Relaxed crystal structures

Cu3B5O9 (P212121), relaxed in r2SCAN:
{"group": "P2_12_12_1", "cell": {"a": 6.703, "b": 8.755, "c": 10.588}, "sites": [["Cu", "4a", 0.0442, 0.1148, 0.071], ["Cu", "4a", 0.1066, 0.3361, 0.4877], ["Cu", "4a", 0.1544, 0.7361, 0.2219], ["B", "4a", 0.0061, 0.9241, 0.5874], ["B", "4a", 0.0454, 0.0412, 0.7856], ["B", "4a", 0.1334, 0.0288, 0.3869], ["B", "4a", 0.1772, 0.7588, 0.767], ["B", "4a", 0.2135, 0.4218, 0.0955], ["O", "4a", 0.0409, 0.8888, 0.717], ["O", "4a", 0.0494, 0.6388, 0.8015], ["O", "4a", 0.08, 0.5416, 0.1451], ["O", "4a", 0.0738, 0.5227, 0.5949], ["O", "4a", 0.1595, 0.9769, 0.5178], ["O", "4a", 0.1737, 0.3905, 0.9621], ["O", "4a", 0.1887, 0.2794, 0.1649], ["O", "4a", 0.2214, 0.1828, 0.3789], ["O", "4a", 0.2546, 0.0777, 0.8053]]}

Na2AuB5O9 (P212121), relaxed in r2SCAN:
{"group": "P2_12_12_1", "cell": {"a": 6.808, "b": 9.369, "c": 11.079}, "sites": [["Na", "4a", 0.0502, 0.1346, 0.0444], ["Na", "4a", 0.0437, 0.299, 0.5239], ["Au", "4a", 0.168, 0.736, 0.2224], ["B", "4a", -0.0062, 0.9302, 0.5593], ["B", "4a", 0.0273, 0.0353, 0.7552], ["B", "4a", 0.1416, 0.0247, 0.3653], ["B", "4a", 0.2038, 0.7383, 0.7827], ["B", "4a", 0.2219, 0.4306, 0.1205], ["O", "4a", 0.0165, 0.9076, 0.6805], ["O", "4a", 0.0504, 0.6534, 0.8181], ["O", "4a", 0.0708, 0.537, 0.1692], ["O", "4a", 0.0797, 0.5182, 0.6323], ["O", "4a", 0.1523, 0.9647, 0.4882], ["O", "4a", 0.1872, 0.4081, 0.9911], ["O", "4a", 0.1907, 0.2935, 0.1812], ["O", "4a", 0.2332, 0.1665, 0.3707], ["O", "4a", 0.2429, 0.066, 0.7806]]}

Na2La2Cu(BO3)3 (Amm2), relaxed in r2SCAN:
{"group": "Amm2", "cell": {"a": 5.247, "b": 11.271, "c": 7.2}, "sites": [["La", "4e", 0.5, 0.209, 0], ["Cu", "2a", 0, 0, 0.1067], ["Na", "2a", 0, 0, 0.5434], ["Na", "2b", 0.5, 0, 0.6624], ["B", "4d", 0, 0.279, 0.1798], ["B", "2b", 0.5, 0, 0.2407], ["O", "4d", 0, 0.1664, 0.1019], ["O", "8f", 0.2286, 0.3373, 0.2036], ["O", "2b", 0.5, 0, 0.0445], ["O", "4e", 0.5, 0.1063, 0.3309]]}

Na2La2Ag(BO3)3 (Amm2), relaxed in r2SCAN:
{"group": "Amm2", "cell": {"a": 5.137, "b": 11.461, "c": 7.355}, "sites": [["La", "4e", 0.5, 0.2102, 0], ["Ag", "2a", 0, 0, 0.8654], ["Na", "2a", 0, 0, 0.2678], ["Na", "2b", 0.5, 0, 0.6221], ["B", "4d", 0, 0.283, 0.1759], ["B", "2b", 0.5, 0, 0.2344], ["O", "4d", 0, 0.1753, 0.0929], ["O", "8f", 0.2344, 0.3375, 0.2116], ["O", "2b", 0.5, 0, 0.0449], ["O", "4e", 0.5, 0.1043, 0.3241]]}

Ag5CuB10O18 (P21), relaxed in r2SCAN:
{"group": "P2_1", "cell": {"a": 9.235, "b": 10.897, "c": 6.769, "beta": 90.41}, "sites": [["Ag", "2a", 0.0673, 0.0859, 0.792], ["Cu", "2a", 0.3188, 0.5164, 0.8661], ["Ag", "2a", 0.7593, 0.1926, 0.8773], ["Ag", "2a", 0.4284, 0.889, 0.2444], ["Ag", "2a", 0.1894, 0.4761, 0.3521], ["Ag", "2a", 0.7699, 0.7535, 0.4501], ["B", "2a", 0.9205, 0.5598, 0.7366], ["B", "2a", 0.0322, 0.7561, 0.7961], ["B", "2a", 0.0343, 0.3715, 0.8732], ["B", "2a", 0.7175, 0.786, 0.987], ["B", "2a", 0.4295, 0.1056, 0.9182], ["B", "2a", 0.5826, 0.4162, 0.2774], ["B", "2a", 0.4707, 0.2161, 0.251], ["B", "2a", 0.4758, 0.6019, 0.4384], ["B", "2a", 0.7395, 0.2178, 0.3998], ["B", "2a", 0.0806, 0.8744, 0.475], ["O", "2a", 0.9004, 0.6835, 0.7534], ["O", "2a", 0.6307, 0.8064, 0.827], ["O", "2a", 0.5309, 0.1468, 0.7662], ["O", "2a", 0.4983, 0.6159, 0.8874], ["O", "2a", 0.9718, 0.4934, 0.895], ["O", "2a", 0.3877, 0.9767, 0.8925], ["O", "2a", 0.296, 0.1803, 0.9071], ["O", "2a", 0.1931, 0.3823, 0.9493], ["O", "2a", 0.0389, 0.7804, 1.01], ["O", "2a", 0.6105, 0.2887, 0.2826], ["O", "2a", 0.8408, 0.1829, 0.2551], ["O", "2a", 0.9649, 0.8356, 0.3334], ["O", "2a", 0.9742, 0.3694, 0.3216], ["O", "2a", 0.5245, 0.4713, 0.4381], ["O", "2a", 0.1136, 0.0044, 0.4385], ["O", "2a", 0.2107, 0.7995, 0.4501], ["O", "2a", 0.3305, 0.6057, 0.5251], ["O", "2a", 0.4258, 0.1727, 0.4398]]}

Na2La2Ag(BO3)3 (Ima2), relaxed in r2SCAN:
{"group": "Ima2", "cell": {"a": 10.3, "b": 11.412, "c": 7.371}, "sites": [["Na", "4a", 0, 0, 0], ["Na", "4b", 0.25, 0.0367, 0.3511], ["Ag", "4b", 0.25, 0.5117, 0.2493], ["La", "8c", 0.0073, 0.2105, 0.6204], ["B", "4a", 0, 0, 0.3845], ["B", "4b", 0.25, 0.2002, 0.9477], ["B", "4b", 0.25, 0.7338, 0.4365], ["O", "4a", 0, 0, 0.5736], ["O", "4b", 0.25, 0.1978, 0.5484], ["O", "4b", 0.25, 0.655, 0.0068], ["O", "8c", 0.0325, 0.1014, 0.2957], ["O", "8c", 0.1326, 0.1501, 0.9042], ["O", "8c", 0.133, 0.6766, 0.4055]]}

Na5Nd4Cu(BO3)6 (Cm), relaxed in r2SCAN:
{"group": "Im", "cell": {"a": 7.24, "b": 10.048, "c": 11.237, "beta": 90.49}, "sites": [["Na", "4b", 0, 0.2354, 0], ["Cu", "2a", 0.2987, 0, 0.1026], ["Na", "2a", 0.8199, 0, 0.4648], ["Na", "2a", 0.2334, 0, 0.5088], ["Na", "2a", 0.7327, 0, 0.9922], ["Nd", "4b", 0.626, 0.2411, 0.2159], ["Nd", "4b", 0.6212, 0.2515, 0.7914], ["B", "4b", 0.3956, 0.2242, -0.0001], ["B", "2a", 0.9501, 0, 0.2132], ["B", "2a", 0.4554, 0, 0.315], ["B", "2a", 0.4454, 0, 0.7157], ["B", "2a", 0.9319, 0, 0.7636], ["O", "4b", 0.5864, 0.2257, 0.0029], ["O", "2a", 0.5821, 0, 0.2224], ["O", "2a", 0.0431, 0, 0.3217], ["O", "2a", -0.0095, 0, 0.6474], ["O", "2a", 0.5521, 0, 0.8166], ["O", "4b", 0.3029, 0.1885, 0.1043], ["O", "4b", 0.3036, 0.2664, 0.9009], ["O", "4b", 0.9112, 0.1194, 0.16], ["O", "4b", 0.9025, 0.3793, 0.8589], ["O", "4b", 0.398, 0.1201, 0.6639], ["O", "4b", 0.4097, 0.3807, 0.3233]]}

Na5Nd4Au(BO3)6 (Cm), relaxed in r2SCAN:
{"group": "Im", "cell": {"a": 7.276, "b": 10.074, "c": 11.296, "beta": 91.17}, "sites": [["Na", "4b", 0, 0.2374, 0], ["Au", "2a", 0.2982, 0, 0.0943], ["Na", "2a", 0.8145, 0, 0.4545], ["Na", "2a", 0.2269, 0, 0.5093], ["Na", "2a", 0.7459, 0, 0.9856], ["Nd", "4b", 0.6312, 0.2391, 0.2174], ["Nd", "4b", 0.625, 0.2512, 0.7911], ["B", "4b", 0.4039, 0.2296, -0.0018], ["B", "2a", 0.9524, 0, 0.2129], ["B", "2a", 0.4636, 0, 0.3246], ["B", "2a", 0.4465, 0, 0.7158], ["B", "2a", 0.9356, 0, 0.7609], ["O", "4b", 0.5927, 0.2254, 0.0031], ["O", "2a", 0.6179, 0, 0.2544], ["O", "2a", 0.043, 0, 0.3218], ["O", "2a", 0.9871, 0, 0.6447], ["O", "2a", 0.5602, 0, 0.8137], ["O", "4b", 0.3084, 0.2031, 0.1037], ["O", "4b", 0.3113, 0.2667, 0.8987], ["O", "4b", 0.9163, 0.1195, 0.1582], ["O", "4b", 0.8986, 0.3791, 0.8593], ["O", "4b", 0.3957, 0.12, 0.6655], ["O", "4b", 0.4166, 0.3809, 0.3215]]}

Na2Nd2Cu(BO3)3 (Ima2), relaxed in r2SCAN:
{"group": "Ima2", "cell": {"a": 9.903, "b": 11.249, "c": 7.338}, "sites": [["Na", "4a", 0, 0, 0], ["Cu", "4b", 0.25, 0.0918, 0.3017], ["Na", "4b", 0.25, 0.5065, 0.2257], ["Nd", "8c", 0.0037, 0.2128, 0.6236], ["B", "4a", 0, 0, 0.3892], ["B", "4b", 0.25, 0.1972, 0.9505], ["B", "4b", 0.25, 0.7222, 0.442], ["O", "4a", 0, 0, 0.5765], ["O", "4b", 0.25, 0.202, 0.5627], ["O", "4b", 0.25, 0.6734, 1.0381], ["O", "8c", 0.0537, 0.0967, 0.2966], ["O", "8c", 0.1284, 0.151, 0.9013], ["O", "8c", 0.1285, 0.669, 0.401]]}

Na2Y2Cu(BO3)3 (Ima2), relaxed in r2SCAN:
{"group": "Ima2", "cell": {"a": 9.774, "b": 11.04, "c": 7.05}, "sites": [["Na", "4a", 0, 0, 0], ["Cu", "4b", 0.25, 0.0884, 0.3007], ["Na", "4b", 0.25, 0.5043, 0.232], ["Y", "8c", 0.0056, 0.2106, 0.626], ["B", "4a", 0, 0, 0.3948], ["B", "4b", 0.25, 0.2019, 0.9552], ["B", "4b", 0.25, 0.7317, 0.4397], ["O", "4a", 0, 0, 0.5899], ["O", "4b", 0.25, 0.1949, 0.5688], ["O", "4b", 0.25, 0.6604, 0.032], ["O", "8c", 0.0496, 0.1007, 0.2994], ["O", "8c", 0.1266, 0.1548, 0.9064], ["O", "8c", 0.1265, 0.6764, 0.4017]]}

Na2La2Cu(BO3)3 (Ima2), relaxed in r2SCAN:
{"group": "Ima2", "cell": {"a": 9.989, "b": 11.355, "c": 7.509}, "sites": [["Na", "4a", 0, 0, 0], ["Cu", "4b", 0.25, 0.0917, 0.3024], ["Na", "4b", 0.25, 0.509, 0.225], ["La", "8c", 0.0037, 0.2144, 0.6247], ["B", "4a", 0, 0, 0.386], ["B", "4b", 0.25, 0.1937, 0.9472], ["B", "4b", 0.25, 0.7185, 0.4439], ["O", "4a", 0, 0, 0.569], ["O", "4b", 0.25, 0.2082, 0.5606], ["O", "4b", 0.25, 0.6793, 0.0419], ["O", "8c", 0.0576, 0.0934, 0.2944], ["O", "8c", 0.1295, 0.1483, 0.8969], ["O", "8c", 0.1295, 0.6666, 0.4013]]}

Na2La2Ag(BO3)3 (Ima2), relaxed in r2SCAN:
{"group": "Ima2", "cell": {"a": 10.141, "b": 11.455, "c": 7.421}, "sites": [["Na", "4a", 0, 0, 0], ["Ag", "4b", 0.25, 0.084, 0.2846], ["Na", "4b", 0.25, 0.5069, 0.232], ["La", "8c", 0.0003, 0.2131, 0.6271], ["B", "4a", 0, 0, 0.3951], ["B", "4b", 0.25, 0.1964, 0.9541], ["B", "4b", 0.25, 0.7165, 0.4481], ["O", "4a", 0, 0, 0.5808], ["O", "4b", 0.25, 0.2043, 0.564], ["O", "4b", 0.25, 0.6795, 0.0413], ["O", "8c", 0.0311, 0.1012, 0.303], ["O", "8c", 0.1308, 0.1493, 0.9068], ["O", "8c", 0.1312, 0.6637, 0.4079]]}

KNaLa2Ag(BO3)3 (Ima2), relaxed in r2SCANh:
{"group": "Ima2", "cell": {"a": 10.125, "b": 11.746, "c": 7.487}, "sites": [["Na", "4a", 0, 0, 0], ["Ag", "4b", 0.25, 0.091, 0.2808], ["K", "4b", 0.25, 0.5006, 0.2138], ["La", "8c", -0.0015, 0.214, 0.6252], ["B", "4a", 0, 0, 0.3901], ["B", "4b", 0.25, 0.2004, 0.9573], ["B", "4b", 0.25, 0.7122, 0.4487], ["O", "4a", 0, 0, 0.5734], ["O", "4b", 0.25, 0.2041, 0.5669], ["O", "4b", 0.25, 0.6895, 0.0468], ["O", "8c", 0.0305, 0.0994, 0.2992], ["O", "8c", 0.1295, 0.1564, 0.9114], ["O", "8c", 0.1297, 0.6642, 0.4075]]}

KNaLa2Ag(BO3)3 (Ima2), relaxed in r2SCAN:
{"group": "Ima2", "cell": {"a": 10.138, "b": 11.772, "c": 7.501}, "sites": [["Na", "4a", 0, 0, 0], ["Ag", "4b", 0.25, 0.0918, 0.2805], ["K", "4b", 0.25, 0.5006, 0.2131], ["La", "8c", -0.0014, 0.2141, 0.6254], ["B", "4a", 0, 0, 0.3903], ["B", "4b", 0.25, 0.2004, 0.9572], ["B", "4b", 0.25, 0.7121, 0.4487], ["O", "4a", 0, 0, 0.5736], ["O", "4b", 0.25, 0.2041, 0.5672], ["O", "4b", 0.25, 0.6894, 0.0467], ["O", "8c", 0.031, 0.0993, 0.299], ["O", "8c", 0.1293, 0.1565, 0.9109], ["O", "8c", 0.1296, 0.6641, 0.4074]]}
